Relaxed crystal structures

CuMnRh2O5 (P-6m2), relaxed in r2SCAN+U:
{"group": "P-6m2", "cell": {"a": 3.194, "c": 11.42}, "sites": [["Cu", "1a", 0, 0, 0], ["O", "2g", 0, 0, 0.161], ["Rh", "2h", "1/3", "2/3", 0.2439], ["O", "2i", "2/3", "1/3", 0.3269], ["Mn", "1f", "2/3", "1/3", 0.5], ["O", "1d", "1/3", "2/3", 0.5]]}

Cu3MnGa2Rh2O9 (P-6m2), relaxed in r2SCAN+U:
{"group": "P-6m2", "cell": {"a": 3.105, "c": 22.902}, "sites": [["Cu", "1a", 0, 0, 0], ["O", "2g", 0, 0, 0.0811], ["Ga", "2i", "2/3", "1/3", 0.123], ["O", "2h", "1/3", "2/3", 0.1649], ["Cu", "2h", "1/3", "2/3", 0.2461], ["O", "2h", "1/3", "2/3", 0.3265], ["Rh", "2g", 0, 0, 0.3701], ["O", "2i", "2/3", "1/3", 0.4134], ["Mn", "1f", "2/3", "1/3", 0.5], ["O", "1b", 0, 0, 0.5]]}

Cu5FeGa4Rh2O13 (P-6m2), relaxed in r2SCAN+U:
{"group": "P-6m2", "cell": {"a": 3.06, "c": 34.652}, "sites": [["Cu", "1a", 0, 0, 0], ["O", "2g", 0, 0, 0.0536], ["Ga", "2h", "1/3", "2/3", 0.0818], ["O", "2i", "2/3", "1/3", 0.1099], ["Cu", "2i", "2/3", "1/3", 0.1636], ["O", "2i", "2/3", "1/3", 0.2172], ["Ga", "2g", 0, 0, 0.2453], ["O", "2h", "1/3", "2/3", 0.2735], ["Cu", "2h", "1/3", "2/3", 0.3272], ["O", "2h", "1/3", "2/3", 0.3805], ["Rh", "2g", 0, 0, 0.41], ["O", "2i", "2/3", "1/3", 0.4397], ["Fe", "1f", "2/3", "1/3", 0.5], ["O", "1b", 0, 0, 0.5]]}

Cu3FeGaRh3O9 (P3m1), relaxed in r2SCAN+U:
{"group": "P3m1", "cell": {"a": 3.12, "c": 23.092}, "sites": [["Cu", "1a", 0, 0, 0], ["O", "1a", 0, 0, 0.0805], ["Ga", "1c", "2/3", "1/3", 0.1218], ["O", "1b", "1/3", "2/3", 0.1632], ["Cu", "1b", "1/3", "2/3", 0.2436], ["O", "1b", "1/3", "2/3", 0.3233], ["Rh", "1a", 0, 0, 0.366], ["O", "1c", "2/3", "1/3", 0.4091], ["Fe", "1c", "2/3", "1/3", 0.4993], ["O", "1a", 0, 0, 0.4993], ["O", "1c", "2/3", "1/3", 0.5894], ["Rh", "1a", 0, 0, 0.6325], ["O", "1b", "1/3", "2/3", 0.6753], ["Cu", "1b", "1/3", "2/3", 0.7551], ["O", "1b", "1/3", "2/3", 0.835], ["Rh", "1c", "2/3", "1/3", 0.8776], ["O", "1a", 0, 0, 0.9203]]}

Cu3FeGaRh3O9 (P3m1), relaxed in HSE06:
{"group": "P3m1", "cell": {"a": 3.115, "c": 22.975}, "sites": [["Cu", "1a", 0, 0, 0], ["O", "1a", 0, 0, 0.0805], ["Ga", "1c", "2/3", "1/3", 0.1221], ["O", "1b", "1/3", "2/3", 0.1637], ["Cu", "1b", "1/3", "2/3", 0.2442], ["O", "1b", "1/3", "2/3", 0.3242], ["Rh", "1a", 0, 0, 0.3665], ["O", "1c", "2/3", "1/3", 0.4094], ["Fe", "1c", "2/3", "1/3", 0.4997], ["O", "1a", 0, 0, 0.4997], ["O", "1c", "2/3", "1/3", 0.59], ["Rh", "1a", 0, 0, 0.6329], ["O", "1b", "1/3", "2/3", 0.6752], ["Cu", "1b", "1/3", "2/3", 0.7553], ["O", "1b", "1/3", "2/3", 0.8353], ["Rh", "1c", "2/3", "1/3", 0.8777], ["O", "1a", 0, 0, 0.92]]}
